Relaxed crystal structures

SrSiO3 (P21/c), relaxed in r2SCAN+rVV10:
{"group": "P2_1/c", "cell": {"a": 7.45, "b": 6.045, "c": 13.444, "beta": 117.14}, "sites": [["Sr", "4e", 0.2158, 0.0975, 0.1254], ["Sr", "4e", 0.2554, 0.5923, 0.3394], ["Si", "4e", 0.1574, 0.0879, 0.4079], ["Si", "4e", 0.4512, 0.6493, 0.1182], ["O", "4e", 0.0099, 0.6175, 0.8531], ["O", "4e", 0.0544, 0.175, 0.8983], ["O", "4e", 0.3056, 0.0871, 0.3432], ["O", "4e", 0.3183, 0.0618, 0.5425], ["O", "4e", 0.3988, 0.6294, 0.546], ["O", "4e", 0.4331, 0.6776, 0.2311]]}

BaGeS3 (P21/c), relaxed in r2SCAN+rVV10:
{"group": "P2_1/c", "cell": {"a": 15.248, "b": 5.764, "c": 13.397, "beta": 115.77}, "sites": [["Ba", "4e", 0.1365, 0.241, 0.106], ["Ba", "4e", 0.363, 0.7472, 0.4696], ["Ge", "4e", 0.0751, 0.6547, 0.3064], ["Ge", "4e", 0.4253, 0.1572, 0.7328], ["S", "4e", 0.0773, 0.2413, 0.8154], ["S", "4e", 0.1026, 0.7495, 0.4746], ["S", "4e", 0.1793, 0.7389, 0.2418], ["S", "4e", 0.3219, 0.2436, 0.5651], ["S", "4e", 0.3984, 0.2503, 0.8744], ["S", "4e", 0.4222, 0.7388, 0.2378]]}

SrGeO3 (P21/c), relaxed in r2SCAN+rVV10:
{"group": "P2_1/c", "cell": {"a": 7.639, "b": 6.199, "c": 13.754, "beta": 116.35}, "sites": [["Sr", "4e", 0.2206, 0.0928, 0.1259], ["Sr", "4e", 0.2581, 0.5957, 0.3456], ["Ge", "4e", 0.146, 0.0897, 0.4057], ["Ge", "4e", 0.4521, 0.6431, 0.1223], ["O", "4e", -0.0038, 0.6289, 0.8507], ["O", "4e", 0.0493, 0.1567, 0.8995], ["O", "4e", 0.2943, 0.0737, 0.3334], ["O", "4e", 0.32, 0.0822, 0.5456], ["O", "4e", 0.4032, 0.6258, 0.5459], ["O", "4e", 0.4317, 0.6823, 0.2403]]}

CaSiO3 (P21/c), relaxed in r2SCAN+rVV10:
{"group": "P2_1/c", "cell": {"a": 7.122, "b": 5.891, "c": 12.793, "beta": 115.41}, "sites": [["Ca", "4e", 0.2162, 0.1053, 0.1258], ["Ca", "4e", 0.256, 0.5766, 0.3489], ["Si", "4e", 0.1488, 0.0897, 0.4067], ["Si", "4e", 0.4453, 0.6538, 0.124], ["O", "4e", 0.0069, 0.6267, 0.8496], ["O", "4e", 0.0429, 0.1683, 0.9034], ["O", "4e", 0.3019, 0.1077, 0.3378], ["O", "4e", 0.3135, 0.062, 0.545], ["O", "4e", 0.3893, 0.6205, 0.5475], ["O", "4e", 0.428, 0.6754, 0.2433]]}

NaPO3 (P21/c), relaxed in r2SCAN+rVV10:
{"group": "P2_1/c", "cell": {"a": 6.906, "b": 6.123, "c": 13.596, "beta": 118.42}, "sites": [["Na", "4e", -0.0025, 0.1344, 0.1283], ["Na", "4e", 0.2542, 0.1193, 0.4923], ["P", "4e", 0.2226, 0.6418, 0.2162], ["P", "4e", 0.4277, 0.6237, 0.6089], ["O", "4e", 0.0741, 0.6989, 0.7295], ["O", "4e", 0.1242, 0.0114, 0.6193], ["O", "4e", 0.2366, 0.0286, 0.0551], ["O", "4e", 0.3462, 0.5102, 0.3317], ["O", "4e", 0.4299, 0.7335, 0.7175], ["O", "4e", 0.451, 0.7059, 0.0376]]}

BaSiO3 (P21/c), relaxed in r2SCAN+rVV10:
{"group": "P2_1/c", "cell": {"a": 7.785, "b": 6.27, "c": 14.182, "beta": 118.55}, "sites": [["Ba", "4e", 0.2114, 0.0976, 0.1243], ["Ba", "4e", 0.2562, 0.5959, 0.3329], ["Si", "4e", 0.1692, 0.0875, 0.4093], ["Si", "4e", 0.4529, 0.6478, 0.1122], ["O", "4e", 0.0246, 0.6103, 0.8572], ["O", "4e", 0.0649, 0.186, 0.8969], ["O", "4e", 0.3106, 0.0899, 0.3485], ["O", "4e", 0.3278, 0.0595, 0.5391], ["O", "4e", 0.3975, 0.6368, 0.5442], ["O", "4e", 0.4351, 0.6681, 0.2195]]}
